Relaxed structures from a DFT study of As on C's site at the coherent twin boundary on (111) in SiC (F-43m)

They can include metastable forms and reference structures, such as a clean host or a free molecule. Learned potentials proposed many of the starting structures, and made any amorphous part.

A guest at one site (AsC167Si168, charge +1), relaxed in r2SCAN:
336
Lattice="9.2414 -5.3355 0 0 10.671 0 0 0 35.2273" pbc="T T T"
C 4.615 -2.664 1.861
C 7.699 -2.667 1.862
C 0 0 1.861
C 3.082 0.002 1.862
C 6.161 0 1.869
C 1.542 2.669 1.862
C 4.626 2.672 1.861
C 7.702 2.666 1.862
C 0 5.329 1.861
C 3.08 5.336 1.869
C 6.159 5.338 1.862
C 1.539 8.002 1.862
Si 6.153 -3.552 2.474
Si 1.542 -0.89 2.475
Si 4.619 -0.887 2.487
Si 7.701 -0.891 2.487
Si 0 1.781 2.475
Si 3.088 1.784 2.474
Si 6.163 1.78 2.487
Si 1.54 4.444 2.487
Si 4.622 4.448 2.487
Si 7.699 4.446 2.475
Si 0 7.106 2.474
Si 3.078 7.115 2.487
C 6.144 -3.547 4.361
C 1.541 -0.889 4.369
C 4.617 -0.886 4.384
C 7.7 -0.893 4.384
C 0 1.781 4.369
C 3.097 1.789 4.361
C 6.165 1.781 4.384
C 1.541 4.442 4.384
C 4.624 4.45 4.384
C 7.7 4.446 4.369
C 0 7.096 4.361
C 3.076 7.116 4.384
Si 7.678 -4.432 4.955
Si 3.078 -1.777 5.005
Si 6.155 -1.776 5.001
Si 1.563 0.903 4.955
Si 4.625 0.893 5.001
Si 7.702 0.884 5.001
Si 0 3.555 5.005
Si 3.086 3.56 5.001
Si 6.163 3.559 5.005
Si 1.539 6.219 5.001
Si 4.616 6.229 5.001
Si 0 8.866 4.955
C 7.669 -4.427 6.839
C 1.572 0.908 6.839
C 0 8.857 6.839
C 3.075 -1.775 6.908
C 6.154 -1.777 6.898
C 4.625 0.895 6.898
C 7.703 0.883 6.898
C 0 3.551 6.909
C 3.087 3.559 6.898
C 6.166 3.561 6.909
C 1.538 6.219 6.898
C 4.616 6.231 6.898
Si 0 0.001 7.223
Si 4.616 -2.665 7.534
Si 7.691 -2.661 7.524
Si 3.091 0.007 7.524
Si 6.161 0.001 7.528
Si 1.551 2.674 7.524
Si 4.625 2.671 7.534
Si 7.701 2.657 7.524
Si 0 5.331 7.534
Si 3.08 5.336 7.528
Si 6.151 5.342 7.524
Si 1.54 7.992 7.524
C 4.611 -2.661 9.435
C 7.664 -2.618 9.434
As 0 0.001 9.431
C 3.142 0.009 9.434
C 6.161 0.001 9.429
C 7.677 2.612 9.434
C 1.578 2.718 9.434
C 4.631 2.674 9.435
C 0 5.325 9.435
C 3.08 5.336 9.429
C 6.1 5.344 9.434
C 1.564 7.947 9.434
Si 3.08 -1.777 10.073
Si 6.129 -1.747 10.07
Si 7.69 0.847 10.07
Si 4.664 0.902 10.07
Si 0 3.557 10.073
Si 3.112 3.589 10.07
Si 6.161 3.558 10.073
Si 1.551 6.183 10.07
Si 4.578 6.238 10.07
Si 7.455 -4.303 10.174
Si 1.787 1.032 10.174
Si 0 8.609 10.174
C 7.667 -4.426 12.013
C 3.078 -1.776 11.955
C 6.151 -1.774 11.96
C 1.574 0.91 12.013
C 4.629 0.896 11.96
C 7.702 0.88 11.96
C 0 3.555 11.955
C 3.09 3.562 11.96
C 6.163 3.559 11.955
C 1.539 6.215 11.96
C 4.612 6.232 11.96
C 0 8.854 12.013
Si 6.13 -3.539 12.635
Si 1.55 -0.894 12.606
Si 4.617 -0.882 12.597
Si 7.697 -0.895 12.597
Si 0 1.791 12.606
Si 3.111 1.797 12.635
Si 6.168 1.779 12.597
Si 1.544 4.441 12.597
Si 7.691 4.441 12.606
Si 4.624 4.453 12.597
Si 0 7.079 12.635
Si 3.073 7.114 12.597
C 6.148 -3.549 14.5
C 1.54 -0.889 14.482
C 4.618 -0.886 14.478
C 7.7 -0.893 14.477
C 0 1.779 14.482
C 3.093 1.786 14.5
C 6.165 1.781 14.478
C 1.541 4.443 14.478
C 4.624 4.449 14.478
C 7.701 4.447 14.482
C 0 7.1 14.5
C 3.077 7.116 14.478
Si 4.611 -2.662 15.122
Si 7.699 -2.667 15.119
Si 0 0.001 15.114
Si 3.082 0.002 15.119
Si 6.161 0.001 15.111
Si 1.542 2.669 15.119
Si 4.63 2.674 15.122
Si 7.702 2.666 15.119
Si 0 5.325 15.122
Si 3.08 5.336 15.111
Si 6.159 5.338 15.119
Si 1.54 8.002 15.119
C 4.616 -2.665 16.998
C 7.701 -2.667 16.995
C 0 0 16.992
C 3.08 0.001 16.995
C 6.161 0 16.99
C 1.54 2.668 16.995
C 4.625 2.671 16.998
C 7.701 2.668 16.995
C 0 5.331 16.998
C 3.08 5.336 16.99
C 6.161 5.336 16.995
C 1.54 8.004 16.995
Si 7.701 -4.446 17.627
Si 3.078 -1.777 17.63
Si 6.16 -1.777 17.626
Si 1.54 0.89 17.627
Si 4.622 0.89 17.626
Si 7.701 0.888 17.626
Si 0 3.555 17.63
Si 3.081 3.558 17.626
Si 6.163 3.559 17.63
Si 1.54 6.224 17.626
Si 4.619 6.226 17.626
Si 0 8.893 17.626
C 7.701 -4.446 19.505
C 3.079 -1.778 19.507
C 6.16 -1.778 19.505
C 1.54 0.89 19.505
C 4.621 0.89 19.505
C 7.701 0.889 19.505
C 0 3.556 19.507
C 3.081 3.558 19.505
C 6.162 3.558 19.507
C 1.54 6.225 19.505
C 4.62 6.225 19.505
C 0 8.893 19.505
Si 6.161 -3.557 20.135
Si 1.54 -0.889 20.137
Si 4.62 -0.889 20.136
Si 7.701 -0.889 20.136
Si 0 1.778 20.137
Si 3.08 1.779 20.135
Si 6.161 1.779 20.136
Si 1.54 4.446 20.136
Si 4.621 4.447 20.136
Si 7.701 4.447 20.137
Si 0 7.114 20.135
Si 3.08 7.114 20.136
C 6.161 -3.557 22.016
C 1.54 -0.889 22.017
C 4.621 -0.889 22.017
C 7.701 -0.889 22.017
C 0 1.779 22.017
C 3.08 1.779 22.016
C 6.161 1.779 22.017
C 1.54 4.447 22.017
C 4.62 4.447 22.017
C 7.701 4.447 22.017
C 0 7.114 22.016
C 3.08 7.114 22.017
Si 4.62 -2.667 22.645
Si 7.701 -2.667 22.645
Si 0 0 22.646
Si 3.08 0 22.645
Si 6.161 0 22.645
Si 1.54 2.668 22.645
Si 4.621 2.668 22.645
Si 7.701 2.668 22.645
Si 0 5.336 22.645
Si 3.08 5.336 22.645
Si 6.161 5.336 22.645
Si 1.54 8.004 22.645
C 4.62 -2.667 24.526
C 7.701 -2.667 24.526
C 0 0 24.527
C 3.08 0 24.526
C 6.161 0 24.527
C 1.54 2.668 24.526
C 4.62 2.668 24.526
C 7.701 2.668 24.526
C 0 5.336 24.526
C 3.08 5.336 24.527
C 6.161 5.336 24.526
C 1.54 8.004 24.526
Si 7.701 -4.446 25.158
Si 3.08 -1.778 25.158
Si 6.161 -1.778 25.158
Si 1.54 0.89 25.158
Si 4.62 0.89 25.158
Si 7.701 0.89 25.158
Si 0 3.557 25.158
Si 3.08 3.557 25.158
Si 6.161 3.557 25.158
Si 1.54 6.225 25.158
Si 4.62 6.225 25.158
Si 0 8.893 25.158
C 7.701 -4.446 27.047
C 3.08 -1.778 27.047
C 6.161 -1.778 27.047
C 1.54 0.89 27.047
C 4.62 0.89 27.047
C 7.701 0.89 27.047
C 0 3.557 27.047
C 3.08 3.557 27.047
C 6.161 3.557 27.047
C 1.54 6.225 27.047
C 4.62 6.225 27.047
C 0 8.893 27.047
Si 4.62 -2.667 27.671
Si 7.701 -2.667 27.671
Si 0 0 27.67
Si 3.08 0 27.671
Si 6.161 0 27.671
Si 1.54 2.668 27.671
Si 4.621 2.668 27.671
Si 7.701 2.668 27.671
Si 0 5.336 27.671
Si 3.08 5.336 27.671
Si 6.161 5.336 27.671
Si 1.54 8.004 27.671
C 4.62 -2.667 29.556
C 7.701 -2.667 29.556
C 0 0 29.555
C 3.08 0 29.556
C 6.161 0 29.556
C 1.54 2.668 29.556
C 4.621 2.668 29.556
C 7.701 2.668 29.556
C 0 5.336 29.556
C 3.08 5.336 29.556
C 6.161 5.336 29.556
C 1.54 8.004 29.556
Si 6.161 -3.557 30.18
Si 1.54 -0.889 30.179
Si 4.62 -0.889 30.18
Si 7.701 -0.889 30.18
Si 0 1.779 30.179
Si 3.08 1.779 30.18
Si 6.161 1.779 30.18
Si 1.54 4.447 30.18
Si 4.62 4.447 30.18
Si 7.701 4.447 30.179
Si 0 7.114 30.18
Si 3.08 7.114 30.18
C 6.16 -3.556 32.068
C 1.54 -0.889 32.067
C 4.62 -0.889 32.068
C 7.701 -0.889 32.068
C 0 1.779 32.067
C 3.081 1.779 32.068
C 6.161 1.779 32.068
C 1.54 4.446 32.068
C 4.621 4.447 32.068
C 7.701 4.447 32.067
C 0 7.114 32.068
C 3.08 7.114 32.068
Si 7.701 -4.446 32.689
Si 3.08 -1.778 32.688
Si 6.16 -1.778 32.69
Si 1.54 0.89 32.689
Si 4.621 0.89 32.69
Si 7.701 0.889 32.69
Si 0 3.557 32.688
Si 3.081 3.558 32.69
Si 6.161 3.558 32.688
Si 1.54 6.225 32.69
Si 4.62 6.225 32.69
Si 0 8.893 32.689
C 7.701 -4.446 34.578
C 3.079 -1.777 34.577
C 6.16 -1.777 34.58
C 1.54 0.89 34.578
C 4.622 0.89 34.58
C 7.701 0.888 34.58
C 0 3.556 34.577
C 3.081 3.558 34.58
C 6.162 3.558 34.577
C 1.54 6.224 34.58
C 4.619 6.226 34.58
C 0 8.893 34.578
Si 4.618 -2.666 35.198
Si 7.7 -2.667 35.198
Si 0 0 35.197
Si 3.081 0.001 35.198
Si 6.161 0 35.202
Si 1.541 2.669 35.198
Si 4.623 2.67 35.198
Si 7.701 2.667 35.198
Si 0 5.333 35.198
Si 3.08 5.336 35.202
Si 6.16 5.336 35.198
Si 1.54 8.003 35.198

A guest at one site (AsC167Si168, charge +1), relaxed in r2SCAN:
336
Lattice="9.2414 -5.3355 0 0 10.671 0 0 0 35.2273" pbc="T T T"
C 7.685 -2.658 1.845
C 4.638 2.678 1.845
C 1.541 7.985 1.845
C 4.618 -2.667 1.866
C 3.083 -0.001 1.855
C 6.159 0.003 1.866
C 1.541 2.67 1.855
C 7.705 2.669 1.866
C -0.001 5.333 1.866
C 3.082 5.333 1.866
C 6.163 5.339 1.866
C 9.24 5.335 1.855
Si 9.217 -3.542 2.441
Si 3.106 1.793 2.441
Si 1.541 9.754 2.441
Si 6.158 -3.554 2.485
Si 4.622 -0.889 2.486
Si 7.698 -0.887 2.485
Si 6.165 1.781 2.485
Si 1.541 4.448 2.486
Si 4.625 4.449 2.485
Si 7.701 4.446 2.486
Si 0.001 7.11 2.485
Si 3.081 7.11 2.485
C 9.208 -3.537 4.328
C 3.115 1.798 4.328
C 1.541 9.743 4.328
C 6.16 -3.555 4.384
C 4.624 -0.89 4.387
C 7.699 -0.888 4.384
C 6.163 1.781 4.384
C 1.541 4.449 4.387
C 4.624 4.447 4.384
C 7.699 4.445 4.387
C 0.001 7.112 4.384
C 3.08 7.112 4.384
Si 1.541 0.89 4.695
Si 3.092 -1.786 5.005
Si 6.165 -1.78 5.016
Si 4.633 0.884 5.005
Si 7.702 0.89 5.008
Si 0 3.57 5.005
Si 3.082 3.57 5.005
Si 6.158 3.555 5.016
Si 9.231 3.55 5.005
Si 1.541 6.229 5.016
Si 4.621 6.225 5.008
Si 7.69 6.219 5.005
C 6.169 -1.783 6.912
C 9.213 -1.724 6.909
As 1.541 0.889 6.889
C 4.683 0.888 6.91
C 7.702 0.89 6.899
C 9.21 3.505 6.909
C 3.11 3.611 6.909
C 6.154 3.553 6.912
C 1.541 6.234 6.912
C 4.621 6.225 6.899
C 7.64 6.223 6.909
C 3.113 8.84 6.91
Si 6.204 -0.007 7.549
Si 9.226 0.041 7.549
Si 7.674 2.635 7.549
Si 6.119 5.329 7.549
Si 3.096 5.376 7.549
Si 4.649 7.97 7.549
Si 7.699 -2.666 7.562
Si 3.326 -0.141 7.648
Si 4.624 2.669 7.563
Si 1.541 2.95 7.648
Si 8.998 5.195 7.648
Si 1.541 8.001 7.563
C 6.169 -0.002 9.444
C 9.24 0.008 9.444
C 7.695 2.662 9.444
C 3.082 5.344 9.444
C 6.153 5.333 9.444
C 4.627 7.998 9.444
C 7.706 -2.67 9.453
C 3.115 -0.02 9.492
C 1.541 2.708 9.492
C 4.616 2.665 9.453
C 9.207 5.316 9.492
C 1.541 8.009 9.453
Si 6.163 -1.78 10.083
Si 9.228 -1.761 10.106
Si 1.541 0.889 10.069
Si 4.643 0.892 10.106
Si 7.701 0.889 10.086
Si 9.233 3.537 10.106
Si 3.094 3.574 10.106
Si 6.159 3.556 10.083
Si 1.54 6.227 10.083
Si 4.621 6.225 10.086
Si 7.68 6.228 10.106
Si 3.089 8.872 10.106
C 6.16 -1.778 11.963
C 9.236 -1.773 11.975
C 1.54 0.889 11.951
C 4.628 0.892 11.975
C 7.701 0.89 11.965
C 9.24 3.55 11.975
C 3.086 3.562 11.975
C 6.162 3.558 11.963
C 1.54 6.224 11.963
C 4.621 6.225 11.965
C 7.694 6.227 11.975
C 3.082 8.885 11.975
Si 6.157 -3.554 12.605
Si 9.239 -3.556 12.598
Si 4.622 -0.89 12.603
Si 7.696 -0.887 12.605
Si 3.082 1.78 12.598
Si 6.165 1.782 12.605
Si 1.54 4.449 12.603
Si 4.625 4.449 12.605
Si 7.699 4.446 12.603
Si 0 7.109 12.605
Si 3.08 7.109 12.605
Si 1.54 9.78 12.598
C 6.159 -3.555 14.481
C 1.54 -0.888 14.476
C 4.621 -0.889 14.48
C 7.699 -0.888 14.481
C 0 1.778 14.476
C 3.079 1.778 14.476
C 6.162 1.78 14.481
C 1.54 4.447 14.48
C 4.622 4.448 14.481
C 7.701 4.446 14.48
C 0 7.112 14.481
C 3.08 7.112 14.481
Si 4.619 -2.667 15.113
Si 7.7 -2.667 15.11
Si 0 0.001 15.11
Si 3.08 0 15.11
Si 6.16 0.001 15.113
Si 1.54 2.668 15.11
Si 4.621 2.668 15.11
Si 7.702 2.668 15.113
Si -0.001 5.335 15.113
Si 3.081 5.335 15.113
Si 6.161 5.337 15.113
Si 1.54 8.003 15.11
C 4.62 -2.667 16.991
C 7.701 -2.667 16.989
C 0 0.001 16.989
C 3.08 0.001 16.989
C 6.16 0.001 16.991
C 1.54 2.668 16.989
C 4.62 2.668 16.989
C 7.701 2.668 16.991
C -0.001 5.336 16.991
C 3.08 5.336 16.991
C 6.161 5.336 16.991
C 1.54 8.004 16.989
Si 7.701 -4.446 17.62
Si 3.08 -1.778 17.62
Si 6.161 -1.778 17.62
Si 1.54 0.89 17.62
Si 4.62 0.89 17.62
Si 7.701 0.89 17.621
Si 0 3.557 17.62
Si 3.08 3.557 17.62
Si 6.16 3.557 17.62
Si 1.54 6.225 17.62
Si 4.62 6.225 17.621
Si 0 8.893 17.62
C 7.701 -4.446 19.501
C 3.08 -1.778 19.501
C 6.161 -1.778 19.501
C 1.54 0.89 19.501
C 4.62 0.89 19.501
C 7.701 0.89 19.501
C 0 3.557 19.501
C 3.08 3.557 19.501
C 6.16 3.558 19.501
C 1.54 6.226 19.501
C 4.62 6.225 19.501
C 0 8.893 19.501
Si 6.161 -3.556 20.13
Si 1.54 -0.888 20.13
Si 4.62 -0.889 20.129
Si 7.701 -0.889 20.13
Si 0 1.779 20.13
Si 3.08 1.779 20.13
Si 6.16 1.779 20.13
Si 1.54 4.447 20.129
Si 4.62 4.447 20.13
Si 7.701 4.447 20.129
Si -0.001 7.115 20.13
Si 3.08 7.115 20.13
C 6.161 -3.556 22.012
C 1.54 -0.888 22.012
C 4.62 -0.889 22.012
C 7.701 -0.889 22.012
C 0 1.779 22.012
C 3.08 1.779 22.012
C 6.16 1.779 22.012
C 1.54 4.447 22.012
C 4.62 4.447 22.012
C 7.701 4.447 22.012
C 0 7.115 22.012
C 3.08 7.115 22.012
Si 4.62 -2.667 22.638
Si 7.701 -2.667 22.638
Si -0.001 0.001 22.638
Si 3.08 0.001 22.638
Si 6.16 0.001 22.638
Si 1.54 2.669 22.638
Si 4.62 2.669 22.638
Si 7.701 2.669 22.638
Si 0 5.336 22.638
Si 3.08 5.336 22.638
Si 6.16 5.336 22.638
Si 1.54 8.004 22.638
C 4.62 -2.667 24.522
C 7.701 -2.667 24.522
C 0 0.001 24.522
C 3.08 0.001 24.522
C 6.161 0.001 24.522
C 1.54 2.669 24.522
C 4.62 2.669 24.522
C 7.701 2.669 24.522
C 0 5.336 24.522
C 3.08 5.336 24.522
C 6.161 5.336 24.522
C 1.54 8.004 24.522
Si 7.701 -4.445 25.152
Si 3.08 -1.778 25.152
Si 6.161 -1.778 25.152
Si 1.54 0.89 25.151
Si 4.62 0.89 25.152
Si 7.701 0.89 25.152
Si 0 3.558 25.152
Si 3.08 3.558 25.152
Si 6.161 3.558 25.152
Si 1.54 6.226 25.152
Si 4.62 6.226 25.152
Si 0 8.893 25.152
C 7.701 -4.445 27.043
C 3.08 -1.778 27.043
C 6.161 -1.778 27.043
C 1.54 0.89 27.042
C 4.621 0.89 27.043
C 7.701 0.89 27.043
C 0 3.558 27.043
C 3.08 3.558 27.043
C 6.161 3.558 27.043
C 1.54 6.226 27.043
C 4.621 6.226 27.043
C 0 8.893 27.043
Si 4.62 -2.667 27.664
Si 7.701 -2.667 27.664
Si 0 0.001 27.664
Si 3.08 0.001 27.664
Si 6.161 0.001 27.664
Si 1.54 2.668 27.664
Si 4.621 2.669 27.664
Si 7.701 2.669 27.664
Si 0 5.336 27.664
Si 3.08 5.336 27.664
Si 6.161 5.337 27.664
Si 1.54 8.004 27.664
C 4.62 -2.667 29.551
C 7.701 -2.667 29.552
C 0 0.001 29.551
C 3.08 0.001 29.551
C 6.161 0.001 29.551
C 1.54 2.668 29.551
C 4.621 2.669 29.552
C 7.701 2.669 29.551
C 0 5.336 29.551
C 3.081 5.336 29.551
C 6.161 5.337 29.551
C 1.54 8.004 29.552
Si 6.161 -3.556 30.174
Si 1.54 -0.889 30.173
Si 4.62 -0.888 30.172
Si 7.701 -0.888 30.174
Si 0 1.779 30.173
Si 3.081 1.779 30.173
Si 6.161 1.779 30.174
Si 1.54 4.446 30.172
Si 4.621 4.447 30.174
Si 7.702 4.447 30.172
Si 0 7.114 30.174
Si 3.081 7.114 30.174
C 6.16 -3.556 32.064
C 1.54 -0.889 32.063
C 4.62 -0.888 32.061
C 7.7 -0.888 32.064
C 0 1.779 32.063
C 3.081 1.779 32.063
C 6.162 1.78 32.064
C 1.54 4.446 32.061
C 4.622 4.448 32.064
C 7.703 4.448 32.061
C 0 7.114 32.064
C 3.081 7.114 32.064
Si 7.701 -4.445 32.682
Si 3.081 -1.778 32.682
Si 6.158 -1.776 32.682
Si 1.54 0.89 32.682
Si 4.622 0.89 32.682
Si 7.701 0.89 32.685
Si 0 3.558 32.682
Si 3.081 3.558 32.682
Si 6.164 3.559 32.682
Si 1.54 6.222 32.682
Si 4.621 6.226 32.685
Si 0 8.893 32.682
C 7.7 -4.444 34.573
C 6.156 -1.775 34.572
C 9.24 -1.777 34.573
C 1.541 0.89 34.574
C 4.622 0.891 34.573
C 7.701 0.89 34.579
C 3.083 3.558 34.573
C 6.167 3.561 34.572
C 1.541 6.219 34.572
C 4.621 6.225 34.579
C 0.001 8.891 34.573
C 3.08 8.891 34.573
Si 4.619 -2.667 35.197
Si 7.694 -2.663 35.185
Si 3.083 0 35.188
Si 6.16 0.002 35.197
Si 1.541 2.671 35.188
Si 4.629 2.673 35.185
Si 7.703 2.669 35.197
Si 0 5.335 35.197
Si 3.081 5.335 35.197
Si 6.162 5.337 35.197
Si 9.24 5.335 35.188
Si 1.541 7.995 35.185

A guest at one site (AsC167Si168, charge +1), relaxed in r2SCAN:
336
Lattice="9.2414 -5.3355 0 0 10.671 0 0 0 35.2273" pbc="T T T"
C 4.62 -2.668 1.867
C 7.701 -2.668 1.868
C 0 0 1.868
C 3.081 0 1.868
C 6.161 0.001 1.867
C 1.541 2.668 1.868
C 4.621 2.668 1.868
C 7.702 2.668 1.867
C 0 5.335 1.867
C 3.081 5.335 1.867
C 6.162 5.336 1.867
C 1.541 8.003 1.868
Si 6.16 -3.556 2.487
Si 1.541 -0.889 2.487
Si 4.621 -0.889 2.487
Si 7.7 -0.888 2.487
Si 0 1.778 2.487
Si 3.081 1.778 2.487
Si 6.163 1.779 2.487
Si 1.541 4.446 2.487
Si 4.623 4.447 2.487
Si 7.701 4.446 2.487
Si 0 7.112 2.487
Si 3.081 7.112 2.487
C 6.158 -3.555 4.378
C 1.541 -0.89 4.381
C 4.621 -0.889 4.38
C 7.698 -0.888 4.378
C 0 1.779 4.381
C 3.082 1.779 4.381
C 6.164 1.781 4.378
C 1.541 4.446 4.38
C 4.624 4.448 4.378
C 7.702 4.446 4.38
C 0.001 7.11 4.378
C 3.081 7.11 4.378
Si 7.696 -4.444 4.993
Si 6.16 -1.778 5.001
Si 9.237 -1.775 4.993
Si 1.541 0.889 4.997
Si 4.626 0.892 4.993
Si 7.702 0.889 5.001
Si 3.086 3.561 4.993
Si 6.162 3.558 5.001
Si 1.541 6.223 5.001
Si 4.621 6.225 5.001
Si 0 8.887 4.993
Si 3.081 8.887 4.993
C 6.16 -1.778 6.897
C 9.233 -1.771 6.882
C 1.541 0.889 6.902
C 4.632 0.893 6.882
C 7.701 0.889 6.896
C 9.24 3.546 6.882
C 3.09 3.565 6.882
C 6.162 3.558 6.897
C 1.541 6.224 6.897
C 4.621 6.225 6.896
C 7.69 6.229 6.882
C 3.083 8.881 6.882
Si 7.7 -2.667 7.518
Si 3.109 -0.016 7.48
Si 6.165 -0.001 7.522
Si 9.24 0.004 7.522
Si 1.541 2.7 7.48
Si 4.623 2.669 7.518
Si 7.699 2.665 7.522
Si 3.082 5.339 7.522
Si 6.157 5.335 7.522
Si 9.214 5.319 7.48
Si 1.541 8.001 7.518
Si 4.624 8 7.522
C 7.699 -2.666 9.423
C 3.116 -0.02 9.371
C 6.164 0 9.424
C 9.24 0.002 9.424
C 1.541 2.709 9.371
C 4.624 2.669 9.423
C 7.7 2.666 9.424
C 3.082 5.338 9.424
C 6.159 5.336 9.424
C 9.206 5.315 9.371
C 1.541 8 9.423
C 4.622 8.001 9.424
Si 1.541 0.889 9.72
Si 7.69 -4.44 10.044
Si 9.23 -1.771 10.044
Si 4.633 0.896 10.044
Si 7.701 0.889 10.049
Si 3.092 3.564 10.044
Si 4.621 6.225 10.049
Si 0 8.879 10.044
Si 3.081 8.879 10.044
Si 6.157 -1.776 10.052
Si 6.165 3.559 10.052
Si 1.54 6.22 10.052
C 6.154 -1.774 11.946
C 9.208 -1.727 11.947
As 1.54 0.889 11.925
C 4.683 0.892 11.947
C 7.701 0.889 11.942
C 9.213 3.502 11.947
C 3.114 3.609 11.947
C 6.169 3.561 11.946
C 1.54 6.216 11.946
C 4.621 6.225 11.942
C 7.64 6.228 11.947
C 3.109 8.838 11.947
Si 4.624 -0.891 12.59
Si 7.672 -0.858 12.584
Si 9.229 1.737 12.584
Si 6.203 1.788 12.584
Si 7.698 4.444 12.59
Si 1.54 4.45 12.59
Si 4.65 4.478 12.584
Si 3.093 7.073 12.584
Si 6.119 7.124 12.584
Si 9 -3.417 12.683
Si 3.323 1.918 12.683
Si 1.54 9.502 12.683
C 6.153 -3.551 14.474
C 9.208 -3.538 14.524
C 4.619 -0.888 14.472
C 7.692 -0.885 14.474
C 3.114 1.798 14.524
C 6.169 1.784 14.474
C 1.54 4.445 14.472
C 7.703 4.447 14.472
C 4.63 4.45 14.474
C 0.001 7.105 14.474
C 3.079 7.105 14.474
C 1.54 9.743 14.524
Si 7.672 -2.651 15.148
Si 3.09 -0.005 15.118
Si 6.158 0.006 15.112
Si 9.238 -0.005 15.112
Si 1.54 2.679 15.118
Si 4.65 2.685 15.148
Si 7.708 2.667 15.112
Si 3.085 5.33 15.112
Si 6.164 5.342 15.112
Si 9.232 5.33 15.118
Si 1.54 7.97 15.148
Si 4.614 8.003 15.112
C 4.617 -2.667 16.992
C 7.689 -2.661 17.013
C 0 0 16.995
C 3.081 0 16.995
C 6.158 0.003 16.992
C 1.54 2.668 16.995
C 4.633 2.675 17.013
C 7.705 2.669 16.992
C -0.001 5.332 16.992
C 3.081 5.332 16.992
C 6.164 5.338 16.992
C 1.54 7.989 17.013
Si 7.7 -4.445 17.632
Si 6.152 -1.773 17.636
Si 9.239 -1.778 17.632
Si 1.54 0.889 17.628
Si 4.622 0.891 17.632
Si 7.701 0.889 17.626
Si 3.083 3.558 17.632
Si 6.17 3.562 17.636
Si 1.54 6.215 17.636
Si 4.621 6.225 17.626
Si 0.001 8.89 17.632
Si 3.08 8.89 17.632
C 7.701 -4.446 19.509
C 3.081 -1.778 19.509
C 6.157 -1.776 19.512
C 1.54 0.889 19.507
C 4.621 0.889 19.509
C 7.701 0.889 19.505
C 0 3.557 19.509
C 3.081 3.557 19.509
C 6.165 3.559 19.512
C 1.54 6.22 19.512
C 4.621 6.225 19.505
C 0 8.893 19.509
Si 6.16 -3.556 20.14
Si 1.54 -0.889 20.141
Si 4.619 -0.888 20.144
Si 7.7 -0.889 20.14
Si 0 1.778 20.141
Si 3.08 1.778 20.141
Si 6.162 1.779 20.14
Si 1.54 4.444 20.144
Si 4.622 4.447 20.14
Si 7.703 4.447 20.144
Si 0 7.113 20.14
Si 3.081 7.113 20.14
C 6.161 -3.557 22.02
C 1.54 -0.889 22.02
C 4.62 -0.889 22.022
C 7.701 -0.889 22.02
C 0 1.778 22.02
C 3.08 1.778 22.02
C 6.162 1.779 22.02
C 1.54 4.445 22.022
C 4.621 4.447 22.02
C 7.702 4.447 22.022
C 0 7.114 22.02
C 3.081 7.114 22.02
Si 7.701 -2.668 22.649
Si 4.621 2.668 22.649
Si 1.54 8.003 22.649
Si 4.621 -2.668 22.65
Si 0.001 0 22.651
Si 3.08 0 22.651
Si 6.161 0 22.65
Si 1.54 2.667 22.651
Si 7.702 2.668 22.65
Si 0 5.335 22.65
Si 3.081 5.335 22.65
Si 6.161 5.336 22.65
C 4.621 -2.668 24.53
C 7.701 -2.668 24.53
C 0.001 0 24.531
C 3.08 0 24.531
C 6.161 0 24.53
C 1.541 2.667 24.531
C 4.621 2.668 24.53
C 7.702 2.668 24.53
C 0 5.335 24.53
C 3.081 5.335 24.53
C 6.161 5.336 24.53
C 1.541 8.003 24.53
Si 7.701 -4.446 25.164
Si 3.081 -1.779 25.164
Si 6.161 -1.779 25.163
Si 1.541 0.889 25.164
Si 4.621 0.889 25.164
Si 7.701 0.889 25.164
Si 0 3.557 25.164
Si 3.081 3.557 25.164
Si 6.161 3.557 25.163
Si 1.541 6.225 25.163
Si 4.621 6.225 25.164
Si 0 8.892 25.164
C 7.701 -4.446 27.052
C 3.081 -1.779 27.052
C 6.161 -1.779 27.051
C 1.541 0.889 27.052
C 4.621 0.889 27.052
C 7.701 0.889 27.052
C 0 3.557 27.052
C 3.081 3.557 27.052
C 6.161 3.557 27.051
C 1.541 6.225 27.051
C 4.621 6.225 27.052
C 0 8.892 27.052
Si 4.621 -2.668 27.677
Si 7.701 -2.668 27.677
Si 0 0 27.677
Si 3.081 0 27.677
Si 6.161 0 27.677
Si 1.541 2.668 27.677
Si 4.621 2.668 27.677
Si 7.701 2.668 27.677
Si 0 5.335 27.677
Si 3.081 5.335 27.677
Si 6.161 5.335 27.677
Si 1.541 8.003 27.677
C 4.621 -2.668 29.561
C 7.701 -2.668 29.561
C 0 0 29.561
C 3.081 0 29.561
C 6.161 0 29.561
C 1.541 2.668 29.561
C 4.621 2.668 29.561
C 7.701 2.668 29.561
C 0 5.335 29.561
C 3.081 5.335 29.561
C 6.161 5.335 29.561
C 1.541 8.003 29.561
Si 6.161 -3.557 30.186
Si 1.541 -0.889 30.186
Si 4.621 -0.889 30.186
Si 7.702 -0.889 30.186
Si 0 1.778 30.186
Si 3.081 1.778 30.186
Si 6.161 1.778 30.186
Si 1.541 4.446 30.186
Si 4.621 4.446 30.186
Si 7.701 4.446 30.186
Si 0 7.114 30.186
Si 3.081 7.114 30.186
C 6.161 -3.557 32.072
C 1.541 -0.889 32.072
C 4.621 -0.889 32.072
C 7.702 -0.889 32.072
C 0 1.778 32.072
C 3.081 1.778 32.072
C 6.161 1.778 32.072
C 1.541 4.446 32.072
C 4.621 4.446 32.072
C 7.702 4.446 32.072
C 0 7.114 32.072
C 3.081 7.114 32.072
Si 7.702 -4.446 32.695
Si 3.081 -1.779 32.695
Si 6.161 -1.779 32.695
Si 1.541 0.889 32.695
Si 4.621 0.889 32.695
Si 7.702 0.889 32.695
Si 0 3.557 32.695
Si 3.081 3.557 32.695
Si 6.161 3.557 32.695
Si 1.541 6.225 32.695
Si 4.621 6.225 32.695
Si 0 8.893 32.695
C 7.702 -4.446 34.583
C 3.081 -1.778 34.583
C 6.161 -1.779 34.584
C 1.541 0.889 34.584
C 4.621 0.889 34.583
C 7.702 0.889 34.583
C 0 3.557 34.583
C 3.081 3.557 34.583
C 6.161 3.557 34.584
C 1.541 6.225 34.584
C 4.621 6.225 34.583
C 0.001 8.893 34.583
Si 4.621 -2.668 35.205
Si 7.702 -2.668 35.205
Si 0 0 35.205
Si 3.081 0 35.205
Si 6.161 0 35.205
Si 1.541 2.668 35.205
Si 4.621 2.668 35.205
Si 7.702 2.668 35.205
Si 0 5.335 35.205
Si 3.081 5.335 35.205
Si 6.162 5.336 35.205
Si 1.541 8.003 35.205
